Relaxed structures from a DFT study of one K atom on free-standing monolayer 1H-MoS2 with a vacancy of one Mo and all its six S neighbours

They can include metastable forms and reference structures, such as a clean host or a free molecule. Learned potentials proposed many of the starting structures, and made any amorphous part.

A slab (KMo26S48, net moment 3 μB), relaxed in r2SCAN+rVV10:
75
Lattice="14.2758 8.2421 0 -14.2758 8.2421 0 0 0 17" pbc="T T F"
S -1.543 4.526 6.138
S 1.54 4.53 6.137
S 7.886 4.555 6.136
S -9.585 7.315 6.137
S 9.553 7.312 6.108
S -3.169 12.862 6.108
S 3.146 12.889 6.138
S -2.906 1.696 6.174
S 2.906 1.68 6.196
S -4.713 4.521 6.169
S 4.699 4.524 6.162
S -6.352 7.308 6.164
S -3.162 7.324 6.163
S 3.151 7.333 6.164
S 6.332 7.316 6.155
S -0.004 7.354 6.159
S -8.01 10.054 6.162
S -4.776 10.072 6.155
S -1.567 10.14 6.161
S 1.557 10.146 6.169
S 4.76 10.088 6.163
S 7.996 10.062 6.161
S 6.364 12.807 6.159
S 0.014 13.123 6.174
Mo 11.184 8.026 7.64
Mo -1.735 13.918 7.64
Mo 4.648 2.686 7.704
Mo -1.357 2.776 7.692
Mo 1.366 2.788 7.7
Mo -9.519 5.494 7.709
Mo -6.319 5.465 7.714
Mo -3.144 5.47 7.71
Mo -0.003 5.497 7.709
Mo 3.14 5.477 7.709
Mo 6.307 5.468 7.701
Mo 9.498 5.486 7.676
Mo -11.18 8.036 7.7
Mo -7.965 8.227 7.709
Mo -4.762 8.238 7.712
Mo 4.751 8.245 7.712
Mo 7.955 8.226 7.693
Mo -1.583 8.281 7.711
Mo 1.571 8.283 7.714
Mo 9.628 10.915 7.695
Mo -6.389 10.974 7.701
Mo -3.177 11.022 7.693
Mo 3.163 11.03 7.71
Mo 6.378 10.976 7.711
Mo -0.012 11.127 7.695
Mo 1.724 13.925 7.693
S 2.896 1.675 9.215
S -4.706 4.508 9.248
S 4.706 4.523 9.249
S 7.905 4.567 9.244
S 9.603 7.301 9.239
S 11.408 9.88 9.205
S -8.008 10.06 9.249
S 8.008 10.05 9.247
S -1.57 10.156 9.247
S 1.549 10.158 9.248
S -3.154 12.912 9.239
S -0.017 13.186 9.205
S -1.538 4.508 9.272
S 1.536 4.521 9.277
S -9.595 7.316 9.277
S -6.355 7.312 9.262
S -3.161 7.322 9.261
S 3.153 7.329 9.262
S 6.35 7.313 9.253
S -0.006 7.352 9.265
S -4.769 10.089 9.253
S 4.759 10.089 9.261
S 6.362 12.807 9.265
S 3.133 12.902 9.272
K 12.615 7.285 10.892

A slab (KMo26S48, net moment 3 μB), relaxed in r2SCAN+rVV10:
75
Lattice="14.2758 8.2421 0 -14.2758 8.2421 0 0 0 17" pbc="T T F"
S -2.912 1.681 6.546
S 2.91 1.681 6.547
S -4.708 4.522 6.533
S -1.549 4.54 6.493
S 1.546 4.54 6.493
S 4.707 4.522 6.533
S -7.899 4.56 6.519
S 7.897 4.56 6.518
S -9.571 7.313 6.493
S -6.344 7.311 6.53
S -3.161 7.336 6.53
S 3.159 7.336 6.53
S 6.342 7.311 6.529
S 9.57 7.313 6.492
S -0.001 7.364 6.518
S -8.007 10.058 6.533
S -4.774 10.08 6.53
S -1.563 10.147 6.533
S 1.561 10.147 6.533
S 4.772 10.08 6.53
S 8.005 10.059 6.533
S -3.159 12.874 6.493
S 3.157 12.874 6.493
S -0.001 13.123 6.547
Mo -1.36 2.781 8.04
Mo 1.358 2.782 8.04
Mo -11.188 8.028 8.04
Mo 11.186 8.029 8.039
Mo -1.73 13.917 8.04
Mo 1.729 13.916 8.04
Mo -4.637 2.677 8.063
Mo 4.635 2.677 8.063
Mo -9.512 5.491 8.063
Mo -6.312 5.465 8.078
Mo -3.143 5.476 8.069
Mo -0.001 5.502 8.062
Mo 3.141 5.476 8.069
Mo 6.311 5.466 8.077
Mo 9.51 5.491 8.062
Mo -7.964 8.225 8.069
Mo -4.76 8.243 8.082
Mo 4.758 8.242 8.082
Mo 7.962 8.225 8.068
Mo -1.578 8.286 8.078
Mo 1.576 8.286 8.077
Mo -6.388 10.976 8.077
Mo -3.172 11.026 8.069
Mo 3.171 11.026 8.069
Mo 6.386 10.976 8.077
Mo -0.001 11.131 8.063
S -2.85 1.645 9.583
S 2.848 1.645 9.583
S -4.699 4.514 9.616
S -1.529 4.513 9.626
S 1.527 4.513 9.626
S 4.697 4.514 9.615
S -7.91 4.566 9.625
S 7.908 4.567 9.625
S -9.605 7.309 9.626
S -6.356 7.313 9.628
S -3.156 7.325 9.627
S 3.154 7.324 9.627
S 6.354 7.313 9.627
S 9.603 7.309 9.625
S -0.001 7.352 9.625
S -8.018 10.054 9.616
S -4.766 10.09 9.628
S 4.764 10.089 9.627
S 8.016 10.054 9.615
S -1.561 10.159 9.616
S 1.559 10.158 9.616
S -3.145 12.906 9.625
S 3.143 12.905 9.626
S -0.001 13.194 9.583
K -0.002 0.001 10.508
